Relaxed surfaces of SrCuO3 (Pm-3m)

Miller indices refer to the conventional cell with roughly a = 3.9 Å. A slab's termination, or an adsorbate's site, needn't be the most stable one. Unless it was free, the lattice is the bulk crystal's, which may come from another functional.

A (100) slab (6 Cu, 18 O and 6 Sr atoms, net moment 5.2 μB), relaxed in r2SCAN:
30
Lattice="3.8314 0 0 0 7.6627 0 0 0 26.8941" pbc="T T F"
O 1.916 0.119 7.449
Cu 0 0.119 7.638
O 0 3.303 8.449
O 0 4.598 8.455
O 0 0.122 9.501
Sr 1.916 1.878 9.711
Sr 1.916 6.028 9.712
O 1.916 3.953 11.212
O 0 2.087 11.403
O 0 5.819 11.403
Cu 0 0.121 11.526
O 1.916 0.121 11.52
Cu 0 3.953 11.57
O 0 0.122 13.406
Sr 1.916 2.038 13.446
Sr 1.916 5.869 13.448
O 0 3.953 13.488
Cu 0 0.122 15.324
Cu 0 3.953 15.368
O 1.916 3.953 15.374
O 0 1.988 15.491
O 0 5.918 15.491
O 1.916 0.122 15.682
Sr 1.916 2.196 17.183
Sr 1.916 5.709 17.183
O 0 3.954 17.393
O 0 0.766 18.439
O 0 7.134 18.446
Cu 0 3.951 19.257
O 1.916 3.95 19.445

A (100) slab (3 Cu, 9 O and 3 Sr atoms, net moment 1.6 μB), relaxed in r2SCAN with the first 5 atoms held:
15
Lattice="3.8314 0 0 0 3.8314 0 0 0 24.9784" pbc="T T F"
Cu 0 0 11.531
O 1.916 0 11.531
O 0 1.916 11.531
O 0 0 13.447
Sr 1.916 1.916 13.447
Cu 0 0 7.636
O 1.916 0 7.652
O 0 1.916 7.652
Sr 1.916 1.916 9.639
O 0 0 9.659
O 1.916 0 15.348
O 0 1.916 15.348
Cu 0 0 15.373
Sr 1.916 1.916 17.022
O 0 0 17.273
